Relaxed structures: P6/mmm MgB2(10-11) on Fm-3m TaN(100)

3 cells of MgB2(10-11) on 4 of TaN(100), with [01-1-1] along [011]; the film is strained by +0.0% and −4.6% in the plane and +0.3% along its normal. The learned potential PET-MAD placed the film on the substrate, for up to three pairs of terminations. DFT then relaxed up to 6 Å on each side of the interface, with the rest of the substrate held and the rest of the film rigid, and the same atoms of each slab alone.

The interface (36 B, 18 Mg, 24 N and 24 Ta atoms), relaxed in r2SCAN+rVV10:
102
Lattice="6.2063 0 0 0 6.2063 0 0 0 38.4" pbc="T T F"
N 2.826 3.003 6.866
N 5.929 3.003 6.866
N 2.826 6.106 6.866
N 5.929 6.106 6.866
Ta 1.272 1.448 7.227
Ta 4.376 1.448 7.227
Ta 1.272 4.551 7.227
Ta 4.376 4.551 7.227
Ta 2.865 3.025 9.153
Ta 5.969 3.025 9.153
Ta 2.865 6.128 9.153
Ta 5.969 6.128 9.153
N 1.314 1.476 9.404
N 4.418 1.476 9.404
N 1.314 4.58 9.404
N 4.418 4.58 9.404
N 2.802 3.011 11.407
N 5.905 3.011 11.407
N 2.802 6.114 11.407
N 5.905 6.114 11.407
Ta 1.259 1.462 11.619
Ta 4.362 1.462 11.619
Ta 1.259 4.565 11.619
Ta 4.362 4.565 11.619
Ta 6.03 0.01 13.644
Ta 5.889 2.928 13.617
Ta 2.93 3.124 13.633
Ta 2.791 6.044 13.637
N 4.321 1.4 13.85
N 1.399 1.537 13.832
N 1.216 4.516 13.831
N 4.502 4.655 13.839
N 5.962 2.885 15.84
N 2.867 3.166 15.832
N 2.843 6.085 15.869
N 5.976 6.172 15.892
Ta 1.422 1.538 16.096
Ta 4.3 1.518 16.108
Ta 1.2 4.523 16.085
Ta 4.511 4.525 16.099
N 4.602 1.337 18.142
N 1.23 1.395 18.125
Ta 5.897 3.119 18.105
N 1.43 4.684 18.13
N 4.274 4.713 18.121
Ta 2.836 2.967 18.176
Ta 2.915 0.146 18.814
Ta 6.104 5.987 18.782
B 3.22 2.185 20.403
B 5.447 4.206 20.525
B 1.193 0.113 20.578
Mg 0.89 2.472 20.809
Mg 2.949 4.513 20.933
Mg 4.902 0.542 21.06
B 4.663 2.869 21.073
B 2.609 0.775 21.168
B 0.536 4.934 21.168
B 5.423 2.135 22.623
B 1.304 4.148 22.617
B 3.338 0.045 22.669
Mg 0.953 0.372 23.012
Mg 3.022 2.428 22.988
Mg 5.091 4.502 23.01
B 0.617 2.768 23.323
B 2.691 4.843 23.343
B 4.751 0.717 23.363
B 1.359 2.04 24.753
B 3.422 4.1 24.765
B 5.503 6.177 24.767
Mg 3.104 0.293 25.134
Mg 5.174 2.366 25.133
Mg 1.036 4.429 25.134
B 0.708 0.621 25.514
B 2.777 2.69 25.514
B 4.846 4.759 25.514
B 3.533 1.934 26.921
B 5.602 4.003 26.921
B 1.464 6.072 26.921
Mg 5.272 0.195 27.254
Mg 1.135 2.264 27.254
Mg 3.203 4.332 27.254
B 2.884 0.513 27.622
B 4.953 2.582 27.622
B 0.816 4.651 27.622
B 5.704 1.829 29.042
B 1.567 3.898 29.042
B 3.635 5.967 29.042
Mg 1.233 0.095 29.308
Mg 3.302 2.164 29.308
Mg 5.37 4.232 29.308
B 5.01 0.455 29.732
B 0.872 2.523 29.732
B 2.941 4.592 29.732
B 1.646 1.75 31.248
B 3.714 3.819 31.248
B 5.783 5.888 31.248
Mg 3.385 0.01 31.544
Mg 5.453 2.079 31.544
Mg 1.316 4.148 31.544
B 0.963 0.366 31.659
B 3.032 2.434 31.659
B 5.101 4.503 31.659

The strained slab of P6/mmm MgB2(10-11) alone (36 B and 18 Mg atoms), relaxed in r2SCAN+rVV10:
54
Lattice="6.2063 0 0 0 6.2063 0 0 0 24" pbc="T T F"
B 1.334 0.038 6.461
B 3.403 2.107 6.461
B 5.471 4.175 6.46
Mg 5.109 0.401 6.621
Mg 0.971 2.469 6.621
Mg 3.04 4.538 6.621
B 4.762 2.816 6.85
B 2.694 0.747 6.85
B 0.625 4.884 6.85
B 5.514 2.064 8.456
B 1.377 4.133 8.456
B 3.445 6.201 8.456
Mg 1.014 0.358 8.842
Mg 3.082 2.427 8.842
Mg 5.151 4.496 8.842
B 4.809 0.701 9.113
B 0.671 2.769 9.113
B 2.74 4.838 9.113
B 1.425 2.016 10.571
B 3.493 4.085 10.571
B 5.562 6.153 10.571
Mg 3.165 0.275 10.933
Mg 5.234 2.344 10.933
Mg 1.097 4.413 10.933
B 0.764 0.608 11.298
B 2.833 2.676 11.298
B 4.902 4.745 11.298
B 3.589 1.921 12.705
B 5.657 3.99 12.705
B 1.52 6.058 12.705
Mg 5.328 0.181 13.038
Mg 1.19 2.25 13.038
Mg 3.259 4.319 13.038
B 2.94 0.5 13.406
B 5.009 2.568 13.406
B 0.872 4.637 13.406
B 5.76 1.816 14.826
B 1.622 3.885 14.826
B 3.691 5.953 14.826
Mg 1.289 0.081 15.092
Mg 3.357 2.15 15.092
Mg 5.426 4.219 15.092
B 5.065 0.441 15.516
B 0.928 2.51 15.516
B 2.997 4.578 15.516
B 1.701 1.737 17.032
B 3.77 3.805 17.032
B 5.839 5.874 17.032
Mg 5.509 2.066 17.329
Mg 1.371 4.134 17.329
Mg 3.44 6.203 17.329
B 1.019 0.352 17.444
B 3.088 2.421 17.444
B 5.156 4.489 17.444
